Relaxed surfaces of OsIr2Pt4Ni2Co (P4/mmm)

Miller indices refer to the conventional cell with roughly a = 2.7 Å, c = 18.6 Å. A slab's termination, or an adsorbate's site, needn't be the most stable one. Unless it was free, the lattice is the bulk crystal's, which may come from another functional.

A (001) slab (2 Co, 4 Ir, 4 Ni, 2 Os and 8 Pt atoms, net moment 0.1 μB), relaxed in r2SCAN with the first 16 atoms held:
20
Lattice="2.7139 0 0 0 2.7139 0 0 0 49.8067" pbc="T T F"
Pt 0 0 10.838
Ni 1.357 1.357 12.64
Pt 0 0 14.42
Ir 1.357 1.357 16.463
Os 0 0 18.321
Ir 1.357 1.357 20.179
Pt 0 0 22.222
Ni 1.357 1.357 24.002
Pt 0 0 25.804
Co 1.357 1.357 27.628
Pt 0 0 29.453
Ni 1.357 1.357 31.255
Pt 0 0 33.035
Ir 1.357 1.357 35.078
Os 0 0 36.936
Ir 1.357 1.357 38.794
Pt 0 0 7.221
Co 1.357 1.357 8.953
Pt 0 0 40.855
Ni 1.357 1.357 42.526

A (001) slab with N added as an adsorbate (8 Co, 16 Ir, 1 N, 16 Ni, 8 Os and 32 Pt atoms, net moment 4.4 μB), relaxed in r2SCAN with the first 72 atoms held:
81
Lattice="5.4279 0 0 0 5.4279 0 0 0 49.8067" pbc="T T F"
Pt 0 0 5.971
Pt 2.714 0 5.971
Pt 0 2.714 5.971
Pt 2.714 2.714 5.971
Co 1.357 1.357 7.703
Co 4.071 1.357 7.703
Co 1.357 4.071 7.703
Co 4.071 4.071 7.703
Pt 0 0 9.588
Pt 2.714 0 9.588
Pt 0 2.714 9.588
Pt 2.714 2.714 9.588
Ni 1.357 1.357 11.39
Ni 4.071 1.357 11.39
Ni 1.357 4.071 11.39
Ni 4.071 4.071 11.39
Pt 0 0 13.17
Pt 2.714 0 13.17
Pt 0 2.714 13.17
Pt 2.714 2.714 13.17
Ir 1.357 1.357 15.213
Ir 4.071 1.357 15.213
Ir 1.357 4.071 15.213
Ir 4.071 4.071 15.213
Os 0 0 17.071
Os 2.714 0 17.071
Os 0 2.714 17.071
Os 2.714 2.714 17.071
Ir 1.357 1.357 18.929
Ir 4.071 1.357 18.929
Ir 1.357 4.071 18.929
Ir 4.071 4.071 18.929
Pt 0 0 20.972
Pt 2.714 0 20.972
Pt 0 2.714 20.972
Pt 2.714 2.714 20.972
Ni 1.357 1.357 22.752
Ni 4.071 1.357 22.752
Ni 1.357 4.071 22.752
Ni 4.071 4.071 22.752
Pt 0 0 24.554
Pt 2.714 0 24.554
Pt 0 2.714 24.554
Pt 2.714 2.714 24.554
Co 1.357 1.357 26.378
Co 4.071 1.357 26.378
Co 1.357 4.071 26.378
Co 4.071 4.071 26.378
Pt 0 0 28.203
Pt 2.714 0 28.203
Pt 0 2.714 28.203
Pt 2.714 2.714 28.203
Ni 1.357 1.357 30.005
Ni 4.071 1.357 30.005
Ni 1.357 4.071 30.005
Ni 4.071 4.071 30.005
Pt 0 0 31.785
Pt 2.714 0 31.785
Pt 0 2.714 31.785
Pt 2.714 2.714 31.785
Ir 1.357 1.357 33.828
Ir 4.071 1.357 33.828
Ir 1.357 4.071 33.828
Ir 4.071 4.071 33.828
Os 0 0 35.686
Os 2.714 0 35.686
Os 0 2.714 35.686
Os 2.714 2.714 35.686
Ir 1.357 1.357 37.544
Ir 4.071 1.357 37.544
Ir 1.357 4.071 37.544
Ir 4.071 4.071 37.544
Pt 0 2.714 39.413
Pt 0 0 39.582
Pt 2.714 2.714 39.582
Pt 2.714 0 39.797
Ni 1.236 1.478 41.371
Ni 4.192 1.478 41.371
Ni 1.236 3.95 41.371
Ni 4.192 3.95 41.371
N 0 2.714 41.935

A (001) slab with O added as an adsorbate (8 Co, 16 Ir, 16 Ni, 1 O, 8 Os and 32 Pt atoms, net moment 1 μB), relaxed in r2SCAN with the first 72 atoms held:
81
Lattice="5.4279 0 0 0 5.4279 0 0 0 49.8067" pbc="T T F"
Pt 0 0 5.971
Pt 2.714 0 5.971
Pt 0 2.714 5.971
Pt 2.714 2.714 5.971
Co 1.357 1.357 7.703
Co 4.071 1.357 7.703
Co 1.357 4.071 7.703
Co 4.071 4.071 7.703
Pt 0 0 9.588
Pt 2.714 0 9.588
Pt 0 2.714 9.588
Pt 2.714 2.714 9.588
Ni 1.357 1.357 11.39
Ni 4.071 1.357 11.39
Ni 1.357 4.071 11.39
Ni 4.071 4.071 11.39
Pt 0 0 13.17
Pt 2.714 0 13.17
Pt 0 2.714 13.17
Pt 2.714 2.714 13.17
Ir 1.357 1.357 15.213
Ir 4.071 1.357 15.213
Ir 1.357 4.071 15.213
Ir 4.071 4.071 15.213
Os 0 0 17.071
Os 2.714 0 17.071
Os 0 2.714 17.071
Os 2.714 2.714 17.071
Ir 1.357 1.357 18.929
Ir 4.071 1.357 18.929
Ir 1.357 4.071 18.929
Ir 4.071 4.071 18.929
Pt 0 0 20.972
Pt 2.714 0 20.972
Pt 0 2.714 20.972
Pt 2.714 2.714 20.972
Ni 1.357 1.357 22.752
Ni 4.071 1.357 22.752
Ni 1.357 4.071 22.752
Ni 4.071 4.071 22.752
Pt 0 0 24.554
Pt 2.714 0 24.554
Pt 0 2.714 24.554
Pt 2.714 2.714 24.554
Co 1.357 1.357 26.378
Co 4.071 1.357 26.378
Co 1.357 4.071 26.378
Co 4.071 4.071 26.378
Pt 0 0 28.203
Pt 2.714 0 28.203
Pt 0 2.714 28.203
Pt 2.714 2.714 28.203
Ni 1.357 1.357 30.005
Ni 4.071 1.357 30.005
Ni 1.357 4.071 30.005
Ni 4.071 4.071 30.005
Pt 0 0 31.785
Pt 2.714 0 31.785
Pt 0 2.714 31.785
Pt 2.714 2.714 31.785
Ir 1.357 1.357 33.828
Ir 4.071 1.357 33.828
Ir 1.357 4.071 33.828
Ir 4.071 4.071 33.828
Os 0 0 35.686
Os 2.714 0 35.686
Os 0 2.714 35.686
Os 2.714 2.714 35.686
Ir 1.357 1.357 37.544
Ir 4.071 1.357 37.544
Ir 1.357 4.071 37.544
Ir 4.071 4.071 37.544
Pt 0 0 39.426
Pt 2.714 0 39.607
Pt 0 2.714 39.607
Pt 2.714 2.714 39.79
Ni 1.272 1.272 41.384
Ni 4.156 1.272 41.384
Ni 1.272 4.156 41.384
Ni 4.156 4.156 41.384
O 0 0 42.239
